Relaxed structures from a DFT study of interstitial H near the interface of Al2O3 on GaN(0001)

They can include metastable forms and reference structures, such as a clean host or a free molecule. Learned potentials proposed many of the starting structures, and made any amorphous part.

A periodic cell (Al104Ga150H9N150O158, charge +1), relaxed in HSE06:
571
Lattice="11.037 11.47 0 -11.92 11.47 0 -0.3313 -0.3754 23.6772" pbc="T T T"
N 2.989 12.361 0.012
N -4.043 16.969 0.034
N 0.366 21.559 0.029
N 2.544 4.004 0.064
N -0.507 4.775 0.143
N -3.601 5.493 0.055
N -4.506 8.564 0.14
N 0.801 10.028 0.135
N -3.163 13.926 0.112
N 8.319 13.925 0.135
N 2.096 15.46 0.061
N -0.952 16.251 0.124
N 0.352 1.687 0.198
N 4.761 6.271 0.177
N 6.975 8.557 0.151
N -7.56 9.366 0.176
N 3.915 9.372 0.191
N -5.366 11.645 0.233
N 6.109 11.644 0.24
N -0.098 13.144 0.228
N 4.314 17.74 0.154
N 1.254 18.53 0.246
N 1.694 7.049 0.279
N -1.432 7.815 0.328
N -2.311 10.889 0.291
N 9.171 10.889 0.275
N -1.86 19.302 0.277
Ga -8.92 10.63 0.736
Ga 4.734 12.949 0.695
Ga -6.746 12.958 0.671
Ga -9.744 13.665 0.696
Ga 1.714 13.667 0.733
Ga -4.551 15.211 0.672
Ga 6.931 15.206 0.688
Ga -7.596 15.938 0.748
Ga 3.875 15.949 0.746
Ga -0.982 3.002 0.793
Ga 1.245 5.225 0.815
Ga -1.89 5.986 0.829
Ga -4.913 6.757 0.766
Ga 3.492 7.572 0.829
Ga -5.802 9.832 0.826
Ga 5.684 9.826 0.834
Ga 2.555 10.614 0.785
Ga -0.505 11.321 0.834
Ga -1.437 14.477 0.784
Ga 0.795 16.713 0.798
Ga -2.331 17.477 0.799
Ga -5.349 18.221 0.773
Ga 3.049 19.048 0.812
Ga -0.088 19.828 0.827
Ga -0.939 22.807 0.798
Ga 0.34 8.31 0.903
Ga -2.79 9.084 0.897
Ga 8.701 9.083 0.878
Ga -3.61 12.203 0.857
Ga 7.876 12.194 0.859
N 2.121 2.202 2.668
N -0.969 2.97 2.736
N 4.314 4.491 2.71
N -4.944 6.788 2.725
N -8.93 10.623 2.7
N 2.548 10.622 2.732
N -6.727 12.915 2.66
N 4.749 12.914 2.671
N 1.675 13.674 2.689
N -1.414 14.444 2.73
N -4.516 15.201 2.672
N 6.955 15.197 2.676
N 3.87 15.961 2.704
N 0.794 16.732 2.737
N -2.3 17.487 2.747
N -5.381 18.258 2.73
N 3.002 19.034 2.748
N -0.958 22.844 2.737
N 1.237 5.256 2.754
N -1.863 6.006 2.772
N 3.442 7.564 2.762
N 0.355 8.313 2.817
N -2.753 9.089 2.816
N 8.732 9.092 2.8
N -5.825 9.856 2.76
N 5.655 9.855 2.765
N -0.521 11.369 2.765
N -3.626 12.163 2.781
N 7.854 12.16 2.781
N -0.081 19.801 2.76
Ga -8.48 12.406 3.339
Ga -6.273 14.687 3.331
Ga 5.201 14.689 3.339
Ga 0.365 1.695 3.362
Ga 2.559 3.971 3.366
Ga -0.528 4.745 3.402
Ga -3.639 5.498 3.368
Ga 4.772 6.272 3.359
Ga 1.685 7.031 3.415
Ga -1.427 7.795 3.413
Ga -4.523 8.568 3.41
Ga 6.967 8.568 3.404
Ga -7.605 9.358 3.369
Ga 3.879 9.353 3.385
Ga 0.799 10.105 3.422
Ga -2.301 10.882 3.412
Ga 9.189 10.882 3.399
Ga -5.409 11.656 3.368
Ga 6.075 11.655 3.374
Ga 2.997 12.408 3.357
Ga -0.087 13.167 3.372
Ga -3.191 13.956 3.376
Ga 8.29 13.953 3.376
Ga 2.113 15.451 3.367
Ga -0.973 16.222 3.387
Ga -4.072 16.97 3.36
Ga 4.326 17.746 3.355
Ga 1.237 18.516 3.389
Ga -1.854 19.275 3.387
Ga 0.363 21.582 3.397
N 0.35 1.691 5.318
N 2.544 3.98 5.323
N -0.534 4.747 5.35
N -3.635 5.513 5.317
N 4.762 6.289 5.311
N 6.97 8.587 5.344
N -7.612 9.353 5.319
N 3.87 9.353 5.329
N 9.187 10.88 5.343
N -5.404 11.649 5.315
N 6.078 11.653 5.318
N -8.494 12.403 5.299
N 2.984 12.406 5.308
N -0.095 13.161 5.324
N -3.183 13.939 5.33
N 8.297 13.942 5.328
N -6.275 14.693 5.291
N 5.201 14.694 5.294
N 2.1 15.454 5.321
N -0.977 16.219 5.338
N -4.07 16.986 5.31
N 4.317 17.757 5.308
N 1.224 18.511 5.335
N -1.856 19.277 5.335
N 0.345 21.574 5.339
N 1.669 7.035 5.355
N -1.422 7.802 5.355
N -4.517 8.584 5.35
N 0.784 10.101 5.358
N -2.299 10.878 5.355
Ga 4.318 4.499 5.927
Ga 6.532 6.796 5.95
Ga -6.734 12.917 5.946
Ga 3.874 15.969 5.929
Ga 2.991 19.035 5.95
Ga -0.085 -0.087 5.988
Ga 2.107 2.197 5.974
Ga -0.97 2.96 5.979
Ga 1.227 5.254 5.996
Ga -1.872 6.017 5.974
Ga -4.952 6.792 5.957
Ga 3.436 7.563 5.959
Ga 0.343 8.313 5.992
Ga -2.74 9.087 5.981
Ga 8.747 9.091 5.973
Ga -5.847 9.869 5.962
Ga 5.639 9.869 5.958
Ga -8.933 10.626 5.971
Ga 2.546 10.627 5.975
Ga -0.532 11.383 5.994
Ga -3.638 12.15 5.966
Ga 7.851 12.151 5.961
Ga 4.746 12.918 5.951
Ga 1.661 13.67 5.976
Ga -1.414 14.433 5.978
Ga -4.516 15.209 5.953
Ga 6.962 15.205 5.959
Ga 0.782 16.732 5.984
Ga -2.31 17.495 5.963
Ga -0.096 19.791 5.982
N 2.093 2.198 7.934
N -0.968 2.952 7.937
N -4.075 3.738 7.908
N 4.311 4.515 7.871
N -1.881 6.016 7.921
N -4.948 6.81 7.902
N 6.536 6.819 7.893
N -8.055 7.569 7.899
N 3.423 7.574 7.904
N 0.341 8.305 7.941
N -2.726 9.084 7.926
N 8.761 9.094 7.921
N -5.855 9.883 7.909
N 5.631 9.884 7.901
N -8.949 10.625 7.919
N 2.53 10.629 7.917
N -11.997 11.374 7.94
N -0.525 11.37 7.945
N -3.641 12.137 7.918
N 7.852 12.144 7.909
N -6.75 12.922 7.892
N 4.73 12.923 7.894
N 1.648 13.669 7.933
N -1.41 14.422 7.938
N -4.516 15.214 7.904
N 3.867 15.978 7.871
N -2.32 17.494 7.912
N -0.1 19.785 7.934
N 1.212 5.257 7.963
N 0.768 16.732 7.952
Ga -2.747 2.455 8.543
Ga 2.569 3.979 8.537
Ga -6.72 6.293 8.496
Ga 4.766 6.304 8.49
Ga -4.514 8.615 8.519
Ga 6.974 8.621 8.515
Ga -7.622 9.359 8.539
Ga 3.862 9.368 8.532
Ga 6.072 11.675 8.544
Ga -3.194 13.922 8.532
Ga -6.295 14.703 8.505
Ga 5.184 14.703 8.515
Ga 2.121 15.45 8.532
Ga 0.339 1.669 8.616
Ga -0.581 4.746 8.579
Ga -3.644 5.524 8.564
Ga 1.674 7.053 8.576
Ga -1.421 7.784 8.582
Ga -10.694 10.085 8.607
Ga 0.787 10.078 8.598
Ga -2.296 10.874 8.568
Ga 9.191 10.883 8.572
Ga -5.424 11.673 8.564
Ga -8.5 12.396 8.574
Ga 2.978 12.4 8.573
Ga -0.102 13.135 8.618
Ga -1.024 16.221 8.569
Ga -4.085 17.005 8.555
Ga 1.228 18.529 8.565
Ga -1.86 19.262 8.579
N -6.712 6.306 10.423
N 4.776 6.331 10.414
N 6.982 8.682 10.446
N -6.306 14.725 10.436
N 5.173 14.722 10.448
N -2.747 2.465 10.479
N 2.597 3.978 10.496
N -3.676 5.53 10.527
N -1.421 7.751 10.532
N -4.511 8.665 10.452
N -7.638 9.367 10.479
N 3.849 9.389 10.467
N -2.279 10.876 10.509
N 9.214 10.897 10.518
N -5.465 11.725 10.519
N 6.052 11.73 10.484
N -8.528 12.389 10.529
N 2.952 12.398 10.526
N -3.198 13.925 10.469
N 2.142 15.451 10.488
N -1.06 16.219 10.542
N -4.123 17.015 10.519
N 1.243 18.507 10.546
N -1.861 19.232 10.534
N 0.328 1.641 10.606
N -0.614 4.746 10.552
N 1.695 7.024 10.562
N -10.687 10.025 10.572
N 0.799 10.011 10.553
N -0.114 13.097 10.616
Ga 1.214 5.21 10.997
Ga -4.542 15.197 11.031
Ga 0.768 16.697 10.979
Ga -1.014 2.934 11.144
Ga -4.101 3.716 11.063
Ga 4.369 4.569 11.067
Ga -4.981 6.867 11.063
Ga 6.5 6.891 11.079
Ga -8.004 7.581 11.083
Ga 3.485 7.606 11.071
Ga -2.722 9.101 11.081
Ga 8.768 9.124 11.084
Ga -5.867 9.922 11.074
Ga 5.623 9.945 11.057
Ga -1.462 14.4 11.116
Ga 3.912 16.017 11.084
Ga 2.108 2.207 11.154
Ga 0.329 8.233 11.24
Ga -8.949 10.607 11.202
Ga 2.527 10.614 11.193
Ga -3.655 12.136 11.156
Ga 7.837 12.15 11.17
Ga -6.808 13.007 11.186
Ga 4.704 12.975 11.154
Ga 1.667 13.682 11.165
Ga -0.113 19.715 11.244
Ga -1.953 6.023 11.272
Ga -0.525 11.248 11.264
Ga -11.995 11.281 11.289
Ga -2.401 17.503 11.262
H -3.615 12.056 12.687
H 7.882 12.115 12.711
O 1.077 4.971 12.826
O -4.928 7.36 12.836
O 6.56 7.455 12.837
O 0.65 16.543 12.813
O -7.623 7.482 12.89
O 3.893 7.586 12.873
O -2.442 8.924 12.907
O -6.184 9.973 12.89
O 5.305 10.107 12.862
O 6.853 14.819 12.886
O -4.629 14.855 12.855
O -7.129 16.303 12.91
O -2.845 20.475 12.918
O 1.839 2.382 12.991
O -0.272 10.601 13.033
O 4.38 13.289 12.966
O -7.239 13.508 12.965
O 1.412 13.972 12.994
O -1.546 14.515 13.049
O 4.252 16.172 12.96
O -1.079 2.99 13.092
O -2.46 6.125 13.143
O 0.2 7.795 13.133
O -8.928 10.825 13.084
O 2.511 10.852 13.072
O -2.917 17.65 13.121
O -0.692 22.215 13.095
O -0.218 19.355 13.156
Al -3.375 7.65 13.658
Al -6.313 14.833 13.748
Al 0.064 15.085 13.709
Al -3.793 19.196 13.653
Al 0.562 3.503 13.759
Al -6.211 8.361 13.806
Al 5.277 8.508 13.795
Al 5.143 14.71 13.771
Al -2.759 2.917 13.898
Al 4.077 6.147 13.874
Al 0.849 6.34 13.902
Al 4.127 11.067 13.928
Al -3.217 14.414 13.867
Al 3.562 17.524 13.922
Al 0.389 17.878 13.927
Al -0.943 9.145 14.041
Al -7.347 10.861 13.975
Al -1.353 20.712 14.064
Al 1.073 11.05 14.254
Al -10.347 11.161 14.3
Al -8.946 13.83 14.386
Al 2.362 13.846 14.501
O -3.306 12.808 14.649
O 2.461 6.175 14.684
O 6.968 8.68 14.85
O 8.219 12.824 14.782
O -0.754 16.766 14.808
O 1.968 17.662 14.78
O -0.27 5.288 14.869
Al -2.114 5.753 14.913
O -4.54 8.607 14.851
O 4.261 9.545 14.949
Al -2.6 17.253 14.891
O -7.244 9.394 15
O -6.374 11.941 14.979
O -0.093 12.267 14.96
O -7.755 15.065 14.994
O -6.405 6.835 15.056
O 5.051 6.942 15.084
O -1.877 7.633 15.112
O 5.102 11.993 15.077
O 3.671 14.947 15.071
O -2.287 19.136 15.097
O 0.45 0.8 15.209
O -2.518 4.056 15.179
O 0.653 9.539 15.203
O -2.069 10.234 15.158
O 9.46 10.301 15.233
Al -1.829 11.959 15.231
O -8.826 12.191 15.182
O 2.631 12.21 15.183
O -5.241 14.468 15.209
O 6.22 14.467 15.245
O -2.948 15.528 15.163
O 0.272 21.117 15.228
O 1.456 3.122 15.284
O 0.869 14.645 15.274
Al 9.735 12.031 15.388
Al -4.893 12.661 15.551
Al 6.596 12.671 15.629
O -4.416 17.444 15.647
O -3.937 5.974 15.734
Al -3.543 9.655 15.903
Al 7.981 9.678 15.94
Al -5.012 7.327 16.128
Al 6.506 7.376 16.112
Al -4.018 4.246 16.297
Al -4.453 15.716 16.284
Al 2.553 6.517 16.408
Al 0.077 13.454 16.404
O -4.2 11.128 16.518
Al -7.399 12.312 16.488
Al 4.047 12.362 16.535
Al 1.955 17.944 16.531
Al 0.699 2.069 16.617
Al 4.11 9.232 16.624
O 7.258 11.112 16.585
Al -0.645 16.531 16.6
Al -0.081 5.222 16.651
O 2.712 8.211 16.75
Al -7.431 9.144 16.691
O -1.662 12.937 16.681
Al -7.577 15.419 16.717
O -1.109 1.604 16.805
O 0.813 6.75 16.753
Al 0.937 8.743 16.774
Al 3.889 15.38 16.788
O -8.926 8.207 16.862
O -2.218 17.319 16.945
Al 0.533 20.615 16.887
O -1.69 5.885 17.011
Al -1.939 7.652 17.026
O 0.299 17.904 16.964
Al -2.301 19.102 17.014
O -3.558 8.341 17.107
O 7.98 8.308 17.075
O -5.751 12.92 17.18
O 5.724 12.944 17.248
O -8.089 13.828 17.291
O 3.208 5.212 17.383
O -6.18 8.026 17.36
O 5.363 8.141 17.356
O -0.758 8.905 17.435
O -6.001 15.994 17.361
O 5.474 15.968 17.404
O 2.794 16.677 17.439
O -1.143 20.382 17.437
O 0.202 3.714 17.486
O -7.474 10.756 17.46
O 3.947 10.795 17.501
O 3.391 13.818 17.469
O -0.503 14.998 17.453
O 1.004 12.67 17.607
O -2.955 3.862 17.775
O -3.399 15.289 17.762
Al -1.97 2.462 18.034
Al -4.728 11.87 18.046
Al -2.294 13.942 17.955
Al 6.694 11.837 18.098
O -10.406 12.918 18.149
O 1.508 9.659 18.35
O -9.913 9.885 18.464
Al 1.161 11.36 18.611
Al -2.392 5.378 18.718
O -3.346 12.65 18.722
Al -2.857 16.837 18.679
O 8.062 12.646 18.761
Al 5.073 7.71 19.048
Al -8.589 13.8 18.984
O -2.217 18.703 18.995
O -1.785 7.247 19.065
Al -6.393 7.683 19.087
Al -1.127 9.288 19.134
Al -1.642 20.788 19.119
O -5.501 10.801 19.221
Al -10.372 11.474 19.204
Al 3.009 13.816 19.213
Al -6.019 16.124 19.183
Al 5.494 16.124 19.217
Al 0.35 3.49 19.348
O 5.879 10.815 19.286
Al -0.123 14.974 19.348
O 1.71 15.097 19.338
O -1.061 22.51 19.299
O 2.182 3.689 19.396
Al 2.941 5.335 19.368
O -6.81 6.005 19.445
O 4.65 6.036 19.381
O 1.646 6.633 19.436
O -7.716 8.83 19.415
O 8.687 10.138 19.379
O -2.666 10.167 19.398
Al 4.053 10.648 19.374
Al -7.338 10.669 19.356
O -0.426 11.063 19.441
O -1.261 13.635 19.428
O -1.196 16.442 19.403
Al 2.488 16.795 19.361
O -0.911 2.241 19.456
O -0.759 4.972 19.463
O 3.727 8.823 19.456
O 1.254 18.12 19.477
O 2.693 11.981 19.551
O -8.495 12.078 19.597
Al 1.513 19.937 19.636
O -3.913 5.212 19.731
Al 1.932 8.42 19.659
Al -1.987 11.985 19.67
Al 9.445 11.996 19.684
O -7.082 14.755 19.673
O -4.377 16.684 19.696
Al -4.28 9.697 19.83
O 4.479 14.73 19.774
Al -0.628 18.147 19.788
Al -0.215 6.66 19.869
O -4.947 8.122 19.923
O 6.485 8.122 19.948
Al 7.112 9.708 19.878
O 0.127 8.49 20.146
O -0.312 19.982 20.064
H 0.389 11.418 20.779
O -10.321 11.202 21.127
O 0.552 3.627 21.303
O 3.058 5.17 21.301
O -7.467 10.631 21.315
O 3.897 10.665 21.314
O -5.161 13.574 21.345
O 0.094 15.115 21.286
O 2.633 16.573 21.284
O -2.536 12.115 21.407
O 8.923 12.115 21.418
O 6.339 13.539 21.388
O 2.915 13.709 21.427
O -9.424 8.67 21.456
O 2.043 8.662 21.486
O -8.487 13.763 21.544
O -6.106 16.264 21.53
O -1.136 17.785 21.533
O -2.493 3.856 21.604
O -5.635 4.789 21.57
O -0.69 6.31 21.6
O -4.185 9.766 21.606
O 7.248 9.773 21.645
O 0.961 11.195 21.552
Al -6.656 14.424 21.556
Al 4.892 14.437 21.629
O -2.939 15.332 21.572
Al -4.307 16.607 21.644
Al -3.846 5.136 21.682
O -3.456 6.924 21.741
O -6.633 7.652 21.719
Al -8.732 11.934 21.667
O -3.892 18.399 21.719
O -1.876 20.735 21.729
Al 2.258 3.654 21.84
O 4.834 7.658 21.753
O -1.433 9.234 21.808
Al 2.663 11.925 21.766
Al 0.053 21.074 21.759
Al -0.846 4.502 21.94
Al -4.831 8.091 21.876
Al 6.642 8.077 21.894
Al 0.45 9.443 21.916
Al -3.551 13.611 21.905
Al 7.95 13.605 21.934
Al 1.783 15.112 21.854
Al -1.305 15.999 21.924
Al 4.49 5.908 21.999
Al -7.8 9.016 21.999
Al 3.672 9.014 22.016
Al 4.052 17.373 21.968
Al 8.785 10.481 22.133
Al -2.28 18.998 22.129
Al -1.86 7.503 22.188
Al -2.683 10.489 22.151
H -0.008 1.296 22.857
H 1.345 6.695 22.939
H -5.663 11.241 22.891
H 5.826 11.248 22.9
H -0.455 12.74 22.889
H 0.916 18.184 22.905
N -8.81 11.983 23.643
N -6.643 14.34 23.649
N 4.819 14.331 23.644
